Relaxed structures from a DFT study of Os on Cu's site at the 1/2⟨110⟩ edge dislocation in Cu (Fm-3m)

They can include metastable forms and reference structures, such as a clean host or a free molecule. Learned potentials proposed many of the starting structures, and made any amorphous part.

The defect in the dipole's cell (Cu743Os), relaxed in PBEsol with the first 502 atoms held:
744
Lattice="39.2928 0 0 0.0652 24.6673 2.1821 0 0 8.7284" pbc="T T T"
Cu 12.999 1.242 0.629
Cu 15.63 1.194 0.639
Cu 18.799 7.198 0.646
Cu 26.096 0.787 0.714
Cu 28.706 0.751 0.716
Cu 31.32 0.75 0.717
Cu 33.928 0.782 0.716
Cu 23.487 0.863 0.704
Cu 36.534 0.855 0.705
Cu 20.872 0.974 0.684
Cu 39.145 0.963 0.687
Cu 18.251 1.096 0.66
Cu 4.413 7.314 0.707
Cu 16.393 7.328 0.745
Cu 6.801 7.376 0.841
Cu 14.007 7.36 0.882
Cu 9.194 7.347 0.952
Cu 11.606 7.337 0.968
Cu 11.69 3.262 1.247
Cu 1.09 3.043 1.344
Cu 19.637 3.057 1.338
Cu 3.714 3.163 1.313
Cu 6.355 3.248 1.277
Cu 14.358 3.248 1.267
Cu 17.007 3.177 1.303
Cu 9.016 3.266 1.251
Cu 25.071 9.005 1.345
Cu 27.552 8.967 1.328
Cu 30.038 8.955 1.322
Cu 32.524 8.962 1.328
Cu 35.009 8.998 1.342
Cu 27.433 2.8 1.384
Cu 30.016 2.782 1.385
Cu 32.599 2.797 1.386
Cu 35.184 2.846 1.381
Cu 22.25 2.94 1.364
Cu 24.846 2.852 1.379
Cu 37.776 2.931 1.367
Cu 22.6 9.085 1.366
Cu 37.483 9.075 1.36
Cu 0.648 9.191 1.385
Cu 20.147 9.207 1.397
Cu 17.708 9.346 1.448
Cu 25.18 15.216 1.362
Cu 34.923 15.206 1.37
Cu 22.742 15.31 1.433
Cu 15.269 9.433 1.52
Cu 20.303 15.45 1.482
Cu 17.848 15.568 1.511
Cu 12.832 9.444 1.587
Cu 10.356 5.27 1.825
Cu 13.034 5.269 1.841
Cu 4.961 5.233 1.935
Cu 15.742 5.24 1.909
Cu 7.671 5.276 1.856
Cu 28.846 17.306 1.912
Cu 31.258 17.299 1.918
Cu 21.044 5.02 2.031
Cu 38.989 5.01 2.039
Cu 2.3 5.124 2.001
Cu 18.425 5.138 1.986
Cu 26.448 17.282 2.005
Cu 33.654 17.268 2.021
Cu 28.745 4.833 2.072
Cu 31.298 4.831 2.073
Cu 23.625 4.925 2.056
Cu 26.189 4.862 2.068
Cu 33.853 4.858 2.071
Cu 36.414 4.918 2.061
Cu 28.811 11.034 2.053
Cu 31.277 11.031 2.054
Cu 33.744 11.046 2.075
Cu 23.883 11.112 2.106
Cu 26.346 11.054 2.075
Cu 36.209 11.102 2.103
Cu 21.429 11.22 2.137
Cu 24.061 17.325 2.143
Cu 18.982 11.357 2.171
Cu 16.533 11.468 2.212
Cu 21.652 17.459 2.234
Cu 27.432 23.404 2.246
Cu 30.076 23.39 2.249
Cu 32.718 23.4 2.246
Cu 24.803 23.457 2.235
Cu 35.344 23.451 2.234
Cu 22.181 23.559 2.213
Cu 19.561 23.681 2.189
Cu 16.947 23.789 2.17
Cu 19.193 17.585 2.266
Cu 14.316 1.224 2.814
Cu 16.941 1.15 2.831
Cu 24.998 6.94 2.784
Cu 27.512 6.899 2.781
Cu 30.03 6.886 2.78
Cu 32.547 6.896 2.782
Cu 35.064 6.934 2.784
Cu 22.495 7.017 2.787
Cu 37.572 7.008 2.784
Cu 0.765 7.115 2.794
Cu 20.02 7.13 2.805
Cu 3.209 7.248 2.841
Cu 25.143 13.148 2.826
Cu 27.597 13.119 2.782
Cu 30.048 13.114 2.764
Cu 32.5 13.112 2.784
Cu 34.956 13.138 2.828
Cu 30.013 0.746 2.898
Cu 24.791 0.82 2.893
Cu 27.4 0.765 2.898
Cu 32.625 0.761 2.899
Cu 35.231 0.814 2.894
Cu 22.18 0.915 2.877
Cu 37.838 0.906 2.879
Cu 19.562 1.036 2.854
Cu 17.591 7.269 2.869
Cu 22.69 13.235 2.871
Cu 20.244 13.369 2.907
Cu 17.794 13.494 2.938
Cu 5.608 7.36 2.953
Cu 15.2 7.36 2.996
Cu 20.692 19.578 3.042
Cu 18.099 19.684 3.009
Cu 12.81 7.347 3.118
Cu 7.995 7.365 3.088
Cu 23.334 19.458 3.099
Cu 10.399 7.336 3.155
Cu 26.039 19.384 3.182
Cu 28.735 19.375 3.229
Cu 31.409 19.37 3.226
Cu 34.108 19.375 3.173
Cu 7.683 3.263 3.444
Cu 10.353 3.264 3.428
Cu 13.026 3.259 3.437
Cu 20.946 2.996 3.534
Cu 39.077 2.984 3.539
Cu 2.4 3.104 3.512
Cu 18.324 3.12 3.504
Cu 5.032 3.214 3.477
Cu 15.685 3.222 3.467
Cu 23.833 9.04 3.537
Cu 26.311 8.982 3.518
Cu 28.795 8.958 3.506
Cu 31.281 8.956 3.506
Cu 33.767 8.975 3.517
Cu 36.248 9.031 3.533
Cu 26.4 15.2 3.506
Cu 28.835 15.202 3.456
Cu 31.267 15.197 3.458
Cu 33.703 15.189 3.514
Cu 26.14 2.821 3.565
Cu 28.725 2.787 3.567
Cu 31.308 2.786 3.568
Cu 33.891 2.817 3.567
Cu 23.549 2.892 3.555
Cu 36.479 2.884 3.558
Cu 21.371 9.142 3.562
Cu 38.715 9.129 3.553
Cu 18.926 9.278 3.602
Cu 36.143 15.245 3.589
Cu 23.96 15.253 3.582
Cu 21.523 15.38 3.643
Cu 14.05 9.445 3.74
Cu 16.489 9.4 3.664
Cu 19.077 15.513 3.68
Cu 16.613 15.611 3.704
Cu 22.108 21.536 3.732
Cu 19.487 21.659 3.703
Cu 16.885 21.76 3.683
Cu 24.745 21.429 3.769
Cu 27.402 21.386 3.801
Cu 30.075 21.38 3.811
Cu 32.746 21.379 3.798
Cu 35.399 21.422 3.766
Cu 9.018 5.274 4.016
Cu 11.693 5.269 4.009
Cu 17.093 5.196 4.133
Cu 6.315 5.265 4.074
Cu 14.385 5.262 4.051
Cu 27.644 17.294 4.13
Cu 30.053 17.308 4.084
Cu 32.459 17.282 4.141
Cu 24.909 4.889 4.246
Cu 35.132 4.884 4.25
Cu 22.338 4.968 4.228
Cu 37.699 4.961 4.234
Cu 0.993 5.065 4.204
Cu 19.741 5.077 4.194
Cu 3.622 5.183 4.154
Cu 27.579 11.041 4.244
Cu 30.044 11.031 4.232
Cu 32.511 11.035 4.245
Cu 27.468 4.844 4.253
Cu 30.021 4.828 4.255
Cu 32.575 4.841 4.255
Cu 25.114 11.077 4.273
Cu 34.978 11.068 4.271
Cu 37.438 11.149 4.3
Cu 22.654 11.16 4.304
Cu 20.205 11.288 4.336
Cu 25.255 17.287 4.257
Cu 34.846 17.277 4.274
Cu 15.642 23.831 4.346
Cu 17.758 11.419 4.373
Cu 15.305 11.501 4.418
Cu 22.862 17.388 4.38
Cu 20.428 17.526 4.438
Cu 26.115 23.425 4.424
Cu 28.753 23.394 4.43
Cu 31.399 23.391 4.43
Cu 34.033 23.419 4.424
Cu 23.492 23.503 4.407
Cu 36.653 23.495 4.406
Cu 20.87 23.62 4.383
Cu 18.253 23.739 4.361
Cu 17.949 17.636 4.453
Cu 20.872 0.974 5.048
Cu 18.251 1.096 5.024
Cu 12.999 1.242 4.993
Cu 15.63 1.194 5.003
Cu 26.254 6.915 4.964
Cu 28.771 6.889 4.962
Cu 31.288 6.888 4.963
Cu 33.806 6.911 4.966
Cu 23.744 6.974 4.967
Cu 36.32 6.966 4.966
Cu 21.253 7.069 4.975
Cu 38.819 7.058 4.969
Cu 1.993 7.179 4.992
Cu 18.799 7.198 5.011
Cu 26.37 13.128 4.984
Cu 28.823 13.116 4.951
Cu 31.274 13.112 4.952
Cu 33.728 13.119 4.987
Cu 23.916 13.183 5.031
Cu 36.183 13.174 5.033
Cu 26.096 0.787 5.079
Cu 28.706 0.751 5.08
Cu 31.32 0.75 5.081
Cu 33.928 0.782 5.08
Cu 23.487 0.863 5.068
Cu 36.534 0.855 5.07
Cu 39.145 0.963 5.051
Cu 4.413 7.314 5.071
Cu 16.393 7.328 5.109
Cu 21.467 13.3 5.072
Cu 19.02 13.436 5.105
Cu 16.565 13.54 5.136
Cu 6.801 7.376 5.206
Cu 14.007 7.36 5.246
Cu 22.005 19.517 5.248
Cu 19.391 19.634 5.205
Cu 16.812 19.727 5.182
Cu 9.194 7.347 5.316
Cu 11.606 7.337 5.332
Cu 24.681 19.411 5.322
Cu 35.464 19.403 5.313
Cu 27.392 19.376 5.395
Cu 30.071 19.374 5.415
Cu 32.754 19.367 5.389
Cu 6.355 3.248 5.641
Cu 14.358 3.248 5.632
Cu 9.016 3.266 5.615
Cu 11.69 3.262 5.612
Cu 30.051 15.202 5.632
Cu 27.433 2.8 5.749
Cu 35.184 2.846 5.746
Cu 22.25 2.94 5.728
Cu 24.846 2.852 5.743
Cu 37.776 2.931 5.731
Cu 1.09 3.043 5.708
Cu 19.637 3.057 5.702
Cu 3.714 3.163 5.677
Cu 17.007 3.177 5.668
Cu 25.071 9.005 5.709
Cu 27.552 8.967 5.693
Cu 30.038 8.955 5.686
Cu 32.524 8.962 5.692
Cu 35.009 8.998 5.707
Cu 22.6 9.085 5.73
Cu 37.483 9.075 5.724
Cu 25.18 15.216 5.727
Cu 27.619 15.199 5.657
Cu 32.484 15.189 5.662
Cu 34.923 15.206 5.734
Cu 30.016 2.782 5.75
Cu 32.599 2.797 5.75
Cu 0.648 9.191 5.75
Cu 20.147 9.207 5.761
Cu 17.708 9.346 5.812
Cu 22.742 15.31 5.798
Cu 20.303 15.45 5.846
Cu 15.269 9.433 5.884
Cu 17.848 15.568 5.875
Cu 23.424 21.477 5.933
Cu 20.795 21.598 5.898
Cu 18.184 21.713 5.874
Cu 12.832 9.444 5.951
Cu 26.071 21.399 5.969
Cu 28.737 21.382 5.991
Cu 31.411 21.378 5.99
Cu 34.075 21.391 5.966
Cu 7.671 5.276 6.22
Cu 10.356 5.27 6.189
Cu 13.034 5.268 6.205
Cu 18.425 5.138 6.35
Cu 4.961 5.233 6.299
Cu 15.742 5.24 6.273
Cu 28.846 17.306 6.276
Cu 31.258 17.299 6.282
Cu 28.745 4.833 6.436
Cu 31.298 4.831 6.437
Cu 23.625 4.925 6.421
Cu 26.189 4.862 6.432
Cu 33.853 4.858 6.435
Cu 36.414 4.918 6.425
Cu 21.044 5.02 6.395
Cu 38.989 5.01 6.403
Cu 2.3 5.124 6.365
Cu 28.811 11.034 6.417
Cu 31.277 11.031 6.418
Cu 33.744 11.046 6.439
Cu 26.346 11.054 6.439
Cu 26.448 17.282 6.369
Cu 33.654 17.268 6.385
Cu 23.883 11.112 6.471
Cu 36.209 11.102 6.468
Cu 21.429 11.22 6.501
Cu 18.982 11.357 6.535
Cu 24.061 17.325 6.507
Cu 16.947 23.789 6.534
Cu 16.533 11.468 6.577
Cu 21.652 17.459 6.599
Cu 19.193 17.585 6.631
Cu 27.432 23.404 6.61
Cu 30.076 23.39 6.613
Cu 32.718 23.4 6.61
Cu 24.803 23.457 6.599
Cu 35.344 23.451 6.598
Cu 22.181 23.559 6.577
Cu 19.561 23.681 6.553
Cu 24.998 6.94 7.148
Cu 27.512 6.899 7.145
Cu 30.03 6.886 7.144
Cu 32.547 6.896 7.146
Cu 35.064 6.934 7.148
Cu 37.572 7.008 7.148
Cu 27.597 13.119 7.146
Cu 30.049 13.114 7.128
Cu 32.5 13.112 7.148
Cu 22.18 0.915 7.241
Cu 37.838 0.906 7.243
Cu 19.562 1.036 7.218
Cu 14.316 1.224 7.178
Cu 16.941 1.15 7.195
Cu 22.495 7.017 7.151
Cu 0.765 7.115 7.157
Cu 20.02 7.13 7.168
Cu 3.209 7.248 7.204
Cu 17.591 7.269 7.233
Cu 25.143 13.148 7.19
Cu 34.956 13.138 7.192
Cu 22.69 13.235 7.235
Cu 30.013 0.746 7.262
Cu 24.791 0.82 7.256
Cu 27.4 0.765 7.262
Cu 32.625 0.761 7.263
Cu 35.231 0.814 7.258
Cu 5.608 7.36 7.316
Cu 20.244 13.369 7.271
Cu 17.794 13.494 7.303
Cu 15.2 7.36 7.36
Cu 20.692 19.578 7.406
Cu 18.099 19.684 7.374
Cu 10.399 7.336 7.519
Cu 12.809 7.347 7.482
Cu 7.995 7.365 7.452
Cu 26.039 19.384 7.546
Cu 34.108 19.375 7.537
Cu 23.334 19.458 7.463
Cu 28.735 19.375 7.593
Cu 31.409 19.37 7.59
Cu 5.032 3.214 7.841
Cu 15.685 3.222 7.83
Cu 7.683 3.263 7.808
Cu 10.353 3.264 7.792
Cu 13.026 3.259 7.801
Cu 28.835 15.202 7.82
Cu 31.267 15.197 7.823
Cu 26.14 2.821 7.929
Cu 28.725 2.787 7.931
Cu 31.308 2.786 7.932
Cu 33.891 2.817 7.931
Cu 23.549 2.892 7.919
Cu 36.479 2.884 7.921
Cu 20.946 2.996 7.898
Cu 39.077 2.984 7.902
Cu 2.4 3.104 7.875
Cu 18.324 3.12 7.868
Cu 23.833 9.04 7.901
Cu 26.311 8.982 7.882
Cu 28.795 8.958 7.869
Cu 31.281 8.956 7.869
Cu 33.767 8.975 7.881
Cu 36.248 9.031 7.896
Cu 21.371 9.142 7.926
Cu 38.715 9.129 7.917
Cu 26.4 15.2 7.871
Cu 33.703 15.189 7.878
Cu 23.96 15.253 7.947
Cu 18.926 9.278 7.965
Cu 16.489 9.4 8.028
Cu 36.143 15.245 7.954
Cu 21.523 15.379 8.007
Cu 19.077 15.513 8.045
Cu 16.885 21.76 8.048
Cu 14.05 9.445 8.104
Cu 16.613 15.611 8.069
Cu 24.745 21.429 8.134
Cu 35.399 21.422 8.13
Cu 22.108 21.536 8.097
Cu 19.487 21.659 8.067
Cu 27.402 21.386 8.165
Cu 30.075 21.38 8.176
Cu 32.746 21.379 8.162
Cu 6.315 5.265 8.438
Cu 9.018 5.274 8.38
Cu 11.693 5.269 8.373
Cu 14.385 5.262 8.414
Cu 30.053 17.308 8.448
Cu 3.622 5.183 8.518
Cu 17.093 5.196 8.497
Cu 27.644 17.294 8.494
Cu 32.459 17.282 8.506
Cu 27.468 4.844 8.616
Cu 30.021 4.828 8.618
Cu 32.575 4.841 8.619
Cu 24.909 4.889 8.609
Cu 35.132 4.884 8.613
Cu 22.338 4.968 8.592
Cu 37.699 4.961 8.597
Cu 0.993 5.065 8.568
Cu 19.741 5.077 8.558
Cu 27.579 11.041 8.608
Cu 30.044 11.031 8.596
Cu 32.511 11.035 8.608
Cu 25.114 11.077 8.637
Cu 34.978 11.068 8.635
Cu 25.255 17.287 8.622
Cu 34.846 17.277 8.638
Cu 37.438 11.149 8.663
Cu 22.654 11.16 8.668
Cu 20.205 11.288 8.699
Cu 17.758 11.419 8.737
Cu 22.862 17.388 8.744
Cu 20.87 23.62 8.748
Cu 18.253 23.739 8.725
Cu 15.642 23.831 8.711
Cu 15.305 11.501 8.782
Cu 20.428 17.526 8.803
Cu 17.949 17.636 8.818
Cu 26.115 23.425 8.789
Cu 28.753 23.394 8.795
Cu 31.399 23.391 8.795
Cu 34.033 23.419 8.789
Cu 23.492 23.503 8.771
Cu 36.653 23.495 8.771
Cu 26.254 6.915 9.328
Cu 28.771 6.889 9.326
Cu 31.288 6.888 9.327
Cu 33.806 6.911 9.329
Cu 23.744 6.974 9.331
Cu 36.32 6.966 9.33
Cu 21.253 7.069 9.338
Cu 38.819 7.058 9.332
Cu 26.37 13.128 9.349
Cu 28.823 13.116 9.315
Cu 31.274 13.112 9.317
Cu 1.993 7.179 9.356
Cu 33.728 13.119 9.352
Cu 23.916 13.183 9.396
Cu 36.183 13.174 9.398
Cu 21.467 13.3 9.436
Cu 19.02 13.436 9.47
Cu 16.565 13.54 9.501
Cu 16.812 19.727 9.546
Cu 22.005 19.517 9.613
Cu 19.391 19.634 9.57
Cu 24.681 19.411 9.687
Cu 35.464 19.403 9.677
Cu 27.392 19.376 9.76
Cu 30.071 19.374 9.78
Cu 32.754 19.367 9.753
Cu 27.619 15.199 10.022
Cu 30.051 15.202 9.997
Cu 32.484 15.189 10.027
Cu 18.184 21.713 10.239
Cu 26.071 21.399 10.334
Cu 34.075 21.391 10.331
Cu 23.424 21.477 10.297
Cu 20.795 21.598 10.263
Cu 28.737 21.382 10.356
Cu 31.411 21.378 10.355
Cu 5.089 1.187 0.642
Cu 7.713 1.242 0.629
Cu 10.354 1.255 0.626
Cu 2.469 1.083 0.664
Cu 3.089 9.328 1.432
Cu 37.359 15.303 1.439
Cu 5.526 9.43 1.499
Cu 0.505 15.439 1.486
Cu 2.961 15.559 1.513
Cu 5.435 15.638 1.541
Cu 15.377 15.643 1.531
Cu 12.897 15.679 1.547
Cu 10.4 9.442 1.608
Cu 7.966 9.453 1.573
Cu 7.924 15.678 1.556
Cu 10.411 15.689 1.553
Cu 38.664 11.207 2.132
Cu 1.817 11.342 2.164
Cu 4.266 11.461 2.205
Cu 36.039 17.319 2.158
Cu 38.452 17.452 2.244
Cu 37.961 23.551 2.214
Cu 1.286 23.67 2.191
Cu 3.9 23.779 2.17
Cu 6.506 23.861 2.155
Cu 9.114 23.893 2.157
Cu 11.728 23.895 2.16
Cu 14.34 23.864 2.161
Cu 6.721 11.516 2.253
Cu 9.175 11.533 2.287
Cu 11.626 11.528 2.29
Cu 14.079 11.517 2.259
Cu 1.619 17.575 2.271
Cu 4.111 17.67 2.275
Cu 6.636 17.729 2.275
Cu 14.193 17.732 2.276
Cu 16.7 17.678 2.273
Cu 9.167 17.755 2.277
Cu 11.679 17.756 2.278
Cu 3.779 1.139 2.834
Cu 6.399 1.222 2.815
Cu 9.031 1.252 2.808
Cu 11.678 1.252 2.809
Cu 1.159 1.024 2.858
Cu 37.407 13.225 2.871
Cu 0.559 13.356 2.906
Cu 3.007 13.481 2.938
Cu 5.469 13.568 2.971
Cu 7.938 13.604 2.998
Cu 10.406 13.61 3.007
Cu 12.871 13.603 2.996
Cu 15.335 13.571 2.969
Cu 0.144 19.568 3.04
Cu 2.733 19.674 3.009
Cu 5.302 19.756 2.981
Cu 7.868 19.803 2.976
Cu 10.422 19.816 2.986
Cu 12.975 19.804 2.988
Cu 15.531 19.761 2.994
Cu 36.804 19.451 3.093
Cu 1.869 9.258 3.587
Cu 4.307 9.388 3.644
Cu 38.576 15.37 3.647
Cu 6.747 9.448 3.721
Cu 1.728 15.501 3.682
Cu 4.191 15.6 3.704
Cu 6.678 15.658 3.723
Cu 9.172 15.682 3.732
Cu 11.656 15.685 3.732
Cu 14.139 15.665 3.722
Cu 38.03 21.528 3.732
Cu 1.355 21.648 3.704
Cu 3.956 21.752 3.681
Cu 6.545 21.828 3.664
Cu 14.298 21.828 3.675
Cu 9.129 21.858 3.669
Cu 11.713 21.859 3.673
Cu 9.184 9.447 3.778
Cu 11.616 9.439 3.786
Cu 0.594 11.273 4.329
Cu 5.203 23.825 4.343
Cu 7.809 23.882 4.337
Cu 10.421 23.899 4.341
Cu 13.034 23.883 4.342
Cu 3.039 11.402 4.365
Cu 5.492 11.494 4.409
Cu 37.24 17.383 4.392
Cu 0.383 17.516 4.443
Cu 5.363 17.702 4.436
Cu 7.912 17.744 4.436
Cu 39.271 23.609 4.384
Cu 2.593 23.729 4.363
Cu 7.949 11.525 4.454
Cu 10.403 11.524 4.475
Cu 12.852 11.525 4.46
Cu 2.859 17.625 4.456
Cu 12.937 17.747 4.457
Cu 15.447 17.71 4.456
Cu 10.426 17.757 4.46
Cu 2.469 1.084 5.028
Cu 5.088 1.187 5.006
Cu 7.713 1.243 4.993
Cu 10.354 1.256 4.99
Cu 38.63 13.289 5.072
Cu 1.781 13.421 5.104
Cu 4.235 13.525 5.134
Cu 6.703 13.581 5.165
Cu 9.174 13.603 5.186
Cu 11.639 13.608 5.186
Cu 14.103 13.593 5.167
Cu 38.132 19.509 5.245
Cu 1.444 19.623 5.205
Cu 4.015 19.723 5.175
Cu 6.586 19.801 5.152
Cu 9.149 19.816 5.161
Cu 11.697 19.812 5.169
Cu 14.25 19.786 5.172
Cu 3.088 9.326 5.796
Cu 37.36 15.303 5.804
Cu 0.504 15.439 5.85
Cu 7.839 21.853 5.849
Cu 5.526 9.429 5.863
Cu 7.967 9.452 5.937
Cu 2.956 15.554 5.877
Cu 5.425 15.617 5.891
Cu 15.377 15.644 5.896
Cu 7.933 15.657 5.907
Cu 10.415 15.685 5.917
Cu 12.897 15.678 5.91
Cu 36.716 21.47 5.931
Cu 39.341 21.589 5.898
Cu 2.657 21.705 5.875
Cu 5.249 21.8 5.855
Cu 13.006 21.848 5.855
Cu 15.591 21.799 5.861
Cu 10.421 21.864 5.854
Cu 10.4 9.44 5.973
Cu 38.664 11.207 6.496
Cu 1.818 11.342 6.529
Cu 36.037 17.319 6.522
Cu 3.899 23.782 6.535
Cu 6.506 23.863 6.522
Cu 9.115 23.897 6.522
Cu 11.728 23.895 6.523
Cu 14.339 23.863 6.525
Cu 4.265 11.457 6.569
Cu 6.72 11.514 6.615
Cu 14.078 11.518 6.624
Cu 38.448 17.452 6.608
Cu 1.611 17.576 6.636
Cu 4.093 17.67 6.639
Os 6.637 17.73 6.64
Cu 14.196 17.732 6.64
Cu 16.703 17.677 6.637
Cu 9.184 17.757 6.641
Cu 11.687 17.756 6.642
Cu 37.962 23.55 6.577
Cu 1.287 23.67 6.555
Cu 9.175 11.528 6.651
Cu 11.625 11.528 6.655
Cu 1.158 1.025 7.223
Cu 3.779 1.139 7.199
Cu 6.399 1.223 7.179
Cu 9.031 1.252 7.173
Cu 11.68 1.253 7.175
Cu 37.407 13.226 7.235
Cu 0.56 13.357 7.272
Cu 3.01 13.483 7.302
Cu 5.469 13.56 7.334
Cu 15.335 13.572 7.333
Cu 7.938 13.596 7.362
Cu 10.404 13.612 7.371
Cu 12.87 13.603 7.362
Cu 0.142 19.569 7.406
Cu 2.726 19.679 7.373
Cu 5.289 19.775 7.36
Cu 7.882 19.826 7.356
Cu 10.429 19.821 7.35
Cu 12.976 19.804 7.353
Cu 15.532 19.761 7.357
Cu 36.803 19.45 7.455
Cu 1.87 9.258 7.952
Cu 4.307 9.388 8.009
Cu 38.579 15.372 8.012
Cu 1.731 15.505 8.047
Cu 3.948 21.76 8.048
Cu 6.544 21.833 8.035
Cu 14.297 21.828 8.039
Cu 9.136 21.868 8.037
Cu 11.716 21.862 8.038
Cu 6.747 9.449 8.085
Cu 9.184 9.447 8.143
Cu 4.194 15.601 8.075
Cu 6.679 15.642 8.104
Cu 9.17 15.684 8.103
Cu 11.653 15.688 8.097
Cu 14.136 15.665 8.086
Cu 38.03 21.528 8.096
Cu 1.351 21.651 8.069
Cu 11.616 9.44 8.151
Cu 0.595 11.273 8.694
Cu 3.041 11.405 8.73
Cu 39.27 23.61 8.749
Cu 2.59 23.733 8.728
Cu 5.202 23.826 8.709
Cu 7.81 23.883 8.703
Cu 10.425 23.904 8.706
Cu 13.035 23.884 8.707
Cu 5.492 11.495 8.775
Cu 7.948 11.527 8.82
Cu 10.401 11.529 8.84
Cu 12.851 11.526 8.825
Cu 37.24 17.383 8.756
Cu 0.383 17.517 8.811
Cu 2.859 17.628 8.821
Cu 5.362 17.706 8.842
Cu 7.911 17.749 8.843
Cu 12.937 17.748 8.825
Cu 15.447 17.709 8.82
Cu 10.426 17.76 8.824
Cu 38.63 13.289 9.436
Cu 1.784 13.424 9.468
Cu 4.239 13.532 9.5
Cu 6.703 13.586 9.535
Cu 14.103 13.592 9.53
Cu 4.013 19.723 9.547
Cu 6.586 19.787 9.532
Cu 9.152 19.818 9.533
Cu 11.701 19.815 9.535
Cu 14.253 19.787 9.536
Cu 9.17 13.611 9.551
Cu 11.636 13.611 9.551
Cu 38.127 19.509 9.609
Cu 1.44 19.625 9.571
Cu 2.653 21.705 10.239
Cu 5.25 21.793 10.218
Cu 7.838 21.846 10.212
Cu 13.007 21.849 10.221
Cu 15.591 21.8 10.224
Cu 10.425 21.865 10.219
Cu 36.716 21.47 10.295
Cu 39.339 21.59 10.264
